Relaxed structures: RbSn2Cl5

The amount of Ga in RbSn2Cl5 was varied, by putting it in place of one Sn atom in cells of 32 and 16 atoms. In each cell the atoms and the lattice relaxed.

RbSn2Cl5 (I4/mcm), relaxed in PBEsol (VASP):
{"group": "I4/mcm", "cell": {"a": 7.862, "c": 14.355}, "sites": [["Cl", "4c", 0, 0, 0], ["Cl", "16l", 0.1642, 0.3358, 0.1294], ["Rb", "4a", 0, 0, 0.25], ["Sn", "8h", 0.1686, 0.3314, 0.5]]}

Ga substituting for Sn in RbSn2Cl5 (I4/mcm), 12.5% Ga, spin-polarized, relaxed in r2SCAN (VASP):
{"group": "Amm2", "cell": {"a": 11.394, "b": 14.347, "c": 11.531}, "sites": [["Cl", "4c", 0.2495, 0, 0.9899], ["Cl", "4c", 0.2555, 0, 0.4881], ["Cl", "4d", 0, 0.1309, 0.422], ["Cl", "4d", 0, 0.1314, 0.0805], ["Cl", "4e", 0.5, 0.1297, 0.5738], ["Cl", "4e", 0.5, 0.1316, 0.9235], ["Cl", "8f", 0.1708, 0.1308, 0.7447], ["Cl", "8f", 0.3359, 0.1299, 0.2417], ["Ga", "2b", 0.5, 0, 0.4621], ["Rb", "8f", 0.2495, 0.2498, 0.4959], ["Sn", "2a", 0, 0, 0.5766], ["Sn", "2a", 0, 0, 0.9316], ["Sn", "2b", 0.5, 0, 0.0853], ["Sn", "4c", 0.1818, 0, 0.2626], ["Sn", "4c", 0.3241, 0, 0.7674]]}

Ga substituting for Sn in RbSn2Cl5 (I4/mcm), 12.5% Ga, spin-polarized, relaxed in PBEsol (VASP):
{"group": "Amm2", "cell": {"a": 11.056, "b": 14.314, "c": 11.152}, "sites": [["Cl", "4c", 0.249, 0, 0.994], ["Cl", "4c", 0.2558, 0, 0.4924], ["Cl", "4d", 0, 0.1293, 0.4149], ["Cl", "4d", 0, 0.1303, 0.085], ["Cl", "4e", 0.5, 0.1292, 0.5778], ["Cl", "4e", 0.5, 0.1294, 0.9142], ["Cl", "8f", 0.1649, 0.1296, 0.7458], ["Cl", "8f", 0.3402, 0.128, 0.2433], ["Ga", "2b", 0.5, 0, 0.4551], ["Rb", "8f", 0.2494, 0.25, 0.4959], ["Sn", "2a", 0, 0, 0.585], ["Sn", "2a", 0, 0, 0.9222], ["Sn", "2b", 0.5, 0, 0.0972], ["Sn", "4c", 0.1714, 0, 0.2578], ["Sn", "4c", 0.3325, 0, 0.7643]]}

Ga substituting for Sn in RbSn2Cl5 (I4/mcm), 25% Ga, spin-polarized, relaxed in r2SCAN (VASP):
{"group": "Fmm2", "cell": {"a": 11.309, "b": 14.33, "c": 11.57}, "sites": [["Cl", "8c", 0, 0.1303, 0.1731], ["Cl", "8c", 0, 0.1306, 0.8246], ["Cl", "8d", 0.2398, 0, 0.2644], ["Cl", "16e", 0.1659, 0.1302, 0.5117], ["Ga", "4a", 0, 0, 0.2841], ["Rb", "8b", 0.25, 0.25, 0.2586], ["Sn", "4a", 0, 0, 0.6625], ["Sn", "8d", 0.1805, 0, 0.9827]]}

Ga substituting for Sn in RbSn2Cl5 (I4/mcm), 25% Ga, spin-polarized, relaxed in PBEsol (VASP):
{"group": "Fmm2", "cell": {"a": 10.966, "b": 14.319, "c": 11.211}, "sites": [["Cl", "8c", 0, 0.1285, 0.1664], ["Cl", "8c", 0, 0.1299, 0.831], ["Cl", "8d", 0.2395, 0, 0.7388], ["Cl", "16e", 0.1618, 0.1286, 0.4888], ["Ga", "4a", 0, 0, 0.71], ["Rb", "8b", 0.25, 0.25, 0.2408], ["Sn", "4a", 0, 0, 0.3501], ["Sn", "8d", 0.1699, 0, 0.0155]]}
